Relaxed structures: AlInN2

A uniaxial stress strained AlInN2 along [100]. Positive strain is tensile. Indices refer to the conventional cell of the ordered crystal (P-4m2). The atoms and the rest of the lattice relaxed, so that the only stress is the imposed one.

AlInN2 (P-4m2), relaxed in SOGGA11 (VASP):
{"group": "P-4m2", "cell": {"a": 3.299, "c": 4.703}, "sites": [["Al", "1c", 0.5, 0.5, 0.5], ["In", "1a", 0, 0, 0], ["N", "2g", 0, 0.5, 0.2929]]}

AlInN2 (P-4m2), relaxed in PBEsol+D4 (our DFT code):
{"group": "P-4m2", "cell": {"a": 3.281, "c": 4.68}, "sites": [["Al", "1c", 0.5, 0.5, 0.5], ["In", "1a", 0, 0, 0], ["N", "2g", 0, 0.5, 0.2901]]}

AlInN2 (P-4m2), relaxed in r2SCAN+D3(BJ) (our DFT code):
{"group": "P-4m2", "cell": {"a": 3.282, "c": 4.705}, "sites": [["Al", "1c", 0.5, 0.5, 0.5], ["In", "1a", 0, 0, 0], ["N", "2g", 0, 0.5, 0.2908]]}

AlInN2 (P-4m2), relaxed in optB88-vdW (CP2K):
{"group": "P-4m2", "cell": {"a": 3.318, "c": 4.771}, "sites": [["Al", "1c", 0.5, 0.5, 0.5], ["In", "1a", 0, 0, 0], ["N", "2g", 0, 0.5, 0.2947]]}

AlInN2 (P-4m2), +1% uniaxial strain along [100], relaxed in r2SCAN (our DFT code):
{"group": "Pmm2", "cell": {"a": 3.295, "b": 3.325, "c": 4.688}, "sites": [["Al", "1d", 0.5, 0.5, 0.5004], ["In", "1a", 0, 0, 0.001], ["N", "1b", 0, 0.5, 0.2903], ["N", "1c", 0.5, 0, 0.7083]]}

AlInN2 (P-4m2), +1% uniaxial strain along [100], relaxed in PBEsol (VASP):
{"group": "Pmm2", "cell": {"a": 3.299, "b": 3.329, "c": 4.67}, "sites": [["Al", "1d", 0.5, 0.5, 0.5005], ["In", "1a", 0, 0, 0.001], ["N", "1b", 0, 0.5, 0.2899], ["N", "1c", 0.5, 0, 0.7086]]}

AlInN2 (P-4m2), +1% uniaxial strain along [100], relaxed in SOGGA11 (VASP):
{"group": "Pmm2", "cell": {"a": 3.303, "b": 3.332, "c": 4.669}, "sites": [["Al", "1d", 0.5, 0.5, 0.5006], ["In", "1a", 0, 0, 0.0009], ["N", "1b", 0, 0.5, 0.2927], ["N", "1c", 0.5, 0, 0.7058]]}

AlInN2 (P-4m2), +1% uniaxial strain along [100], relaxed in r2SCAN+D3(BJ) (our DFT code):
{"group": "Pmm2", "cell": {"a": 3.285, "b": 3.315, "c": 4.673}, "sites": [["Al", "1d", 0.5, 0.5, 0.5005], ["In", "1a", 0, 0, 0.001], ["N", "1b", 0, 0.5, 0.2904], ["N", "1c", 0.5, 0, 0.7081]]}

AlInN2 (P-4m2), +1% uniaxial strain along [100], relaxed in optB88-vdW (CP2K):
{"group": "Pmm2", "cell": {"a": 3.321, "b": 3.351, "c": 4.741}, "sites": [["Al", "1d", 0.5, 0.5, 0.5004], ["In", "1a", 0, 0, 0.001], ["N", "1b", 0, 0.5, 0.2943], ["N", "1c", 0.5, 0, 0.7043]]}

AlInN2 (P-4m2), +2% uniaxial strain along [100], relaxed in r2SCAN (our DFT code):
{"group": "Pmm2", "cell": {"a": 3.299, "b": 3.358, "c": 4.656}, "sites": [["Al", "1d", 0.5, 0.5, 0.5009], ["In", "1a", 0, 0, 0.0019], ["N", "1b", 0, 0.5, 0.29], ["N", "1c", 0.5, 0, 0.7072]]}

AlInN2 (P-4m2), +2% uniaxial strain along [100], relaxed in PBEsol (VASP):
{"group": "Pmm2", "cell": {"a": 3.303, "b": 3.362, "c": 4.637}, "sites": [["Al", "1d", 0.5, 0.5, 0.501], ["In", "1a", 0, 0, 0.002], ["N", "1b", 0, 0.5, 0.2896], ["N", "1c", 0.5, 0, 0.7075]]}

AlInN2 (P-4m2), +2% uniaxial strain along [100], relaxed in SOGGA11 (VASP):
{"group": "Pmm2", "cell": {"a": 3.307, "b": 3.365, "c": 4.633}, "sites": [["Al", "1d", 0.5, 0.5, 0.5012], ["In", "1a", 0, 0, 0.0019], ["N", "1b", 0, 0.5, 0.2925], ["N", "1c", 0.5, 0, 0.7045]]}

AlInN2 (P-4m2), +2% uniaxial strain along [100], relaxed in r2SCAN+D3(BJ) (our DFT code):
{"group": "Pmm2", "cell": {"a": 3.289, "b": 3.348, "c": 4.641}, "sites": [["Al", "1d", 0.5, 0.5, 0.5009], ["In", "1a", 0, 0, 0.002], ["N", "1b", 0, 0.5, 0.2901], ["N", "1c", 0.5, 0, 0.707]]}

AlInN2 (P-4m2), +2% uniaxial strain along [100], relaxed in optB88-vdW (CP2K):
{"group": "Pmm2", "cell": {"a": 3.325, "b": 3.385, "c": 4.71}, "sites": [["Al", "1d", 0.5, 0.5, 0.5008], ["In", "1a", 0, 0, 0.0019], ["N", "1b", 0, 0.5, 0.2941], ["N", "1c", 0.5, 0, 0.7033]]}

AlInN2 (P-4m2), +3% uniaxial strain along [100], relaxed in r2SCAN (our DFT code):
{"group": "Pmm2", "cell": {"a": 3.303, "b": 3.391, "c": 4.623}, "sites": [["Al", "1d", 0.5, 0.5, 0.5013], ["In", "1a", 0, 0, 0.0029], ["N", "1b", 0, 0.5, 0.2897], ["N", "1c", 0.5, 0, 0.7062]]}

AlInN2 (P-4m2), +3% uniaxial strain along [100], relaxed in PBEsol (VASP):
{"group": "Pmm2", "cell": {"a": 3.307, "b": 3.395, "c": 4.603}, "sites": [["Al", "1d", 0.5, 0.5, 0.5015], ["In", "1a", 0, 0, 0.003], ["N", "1b", 0, 0.5, 0.2892], ["N", "1c", 0.5, 0, 0.7063]]}

AlInN2 (P-4m2), +3% uniaxial strain along [100], relaxed in SOGGA11 (VASP):
{"group": "Pmm2", "cell": {"a": 3.312, "b": 3.398, "c": 4.595}, "sites": [["Al", "1d", 0.5, 0.5, 0.5018], ["In", "1a", 0, 0, 0.0029], ["N", "1b", 0, 0.5, 0.2923], ["N", "1c", 0.5, 0, 0.7031]]}

AlInN2 (P-4m2), +3% uniaxial strain along [100], relaxed in PBEsol+D4 (our DFT code):
{"group": "Pmm2", "cell": {"a": 3.293, "b": 3.379, "c": 4.577}, "sites": [["Al", "1d", 0.5, 0.5, 0.5016], ["In", "1a", 0, 0, 0.003], ["N", "1b", 0, 0.5, 0.2891], ["N", "1c", 0.5, 0, 0.7064]]}

AlInN2 (P-4m2), +3% uniaxial strain along [100], relaxed in r2SCAN+D3(BJ) (our DFT code):
{"group": "Pmm2", "cell": {"a": 3.293, "b": 3.381, "c": 4.607}, "sites": [["Al", "1d", 0.5, 0.5, 0.5014], ["In", "1a", 0, 0, 0.0029], ["N", "1b", 0, 0.5, 0.2898], ["N", "1c", 0.5, 0, 0.7059]]}

AlInN2 (P-4m2), +3% uniaxial strain along [100], relaxed in optB88-vdW (CP2K):
{"group": "Pmm2", "cell": {"a": 3.327, "b": 3.418, "c": 4.679}, "sites": [["Al", "1d", 0.5, 0.5, 0.5012], ["In", "1a", 0, 0, 0.0029], ["N", "1b", 0, 0.5, 0.2935], ["N", "1c", 0.5, 0, 0.7023]]}

AlInN2 (P-4m2), +3% uniaxial strain along [100], other dimensions held, relaxed in r2SCAN (our DFT code):
{"group": "Pmm2", "cell": {"a": 3.292, "b": 3.391, "c": 4.719}, "sites": [["Al", "1d", 0.5, 0.5, 0.5012], ["In", "1a", 0, 0, 0.003], ["N", "1b", 0, 0.5, 0.2886], ["N", "1c", 0.5, 0, 0.7072]]}

AlInN2 (P-4m2), +3% uniaxial strain along [100], other dimensions held, relaxed in PBEsol (VASP):
{"group": "Pmm2", "cell": {"a": 3.296, "b": 3.395, "c": 4.703}, "sites": [["Al", "1d", 0.5, 0.5, 0.5015], ["In", "1a", 0, 0, 0.0031], ["N", "1b", 0, 0.5, 0.2881], ["N", "1c", 0.5, 0, 0.7074]]}

AlInN2 (P-4m2), +3% uniaxial strain along [100], other dimensions held, relaxed in SOGGA11 (VASP):
{"group": "Pmm2", "cell": {"a": 3.299, "b": 3.398, "c": 4.703}, "sites": [["Al", "1d", 0.5, 0.5, 0.5018], ["In", "1a", 0, 0, 0.0031], ["N", "1b", 0, 0.5, 0.2909], ["N", "1c", 0.5, 0, 0.7043]]}

AlInN2 (P-4m2), +3% uniaxial strain along [100], other dimensions held, relaxed in r2SCAN+D3(BJ) (our DFT code):
{"group": "Pmm2", "cell": {"a": 3.282, "b": 3.381, "c": 4.705}, "sites": [["Al", "1d", 0.5, 0.5, 0.5013], ["In", "1a", 0, 0, 0.0031], ["N", "1b", 0, 0.5, 0.2886], ["N", "1c", 0.5, 0, 0.707]]}

AlInN2 (P-4m2), +3% uniaxial strain along [100], other dimensions held, relaxed in optB88-vdW (CP2K):
{"group": "Pmm2", "cell": {"a": 3.318, "b": 3.418, "c": 4.77}, "sites": [["Al", "1d", 0.5, 0.5, 0.501], ["In", "1a", 0, 0, 0.0029], ["N", "1b", 0, 0.5, 0.2923], ["N", "1c", 0.5, 0, 0.7039]]}
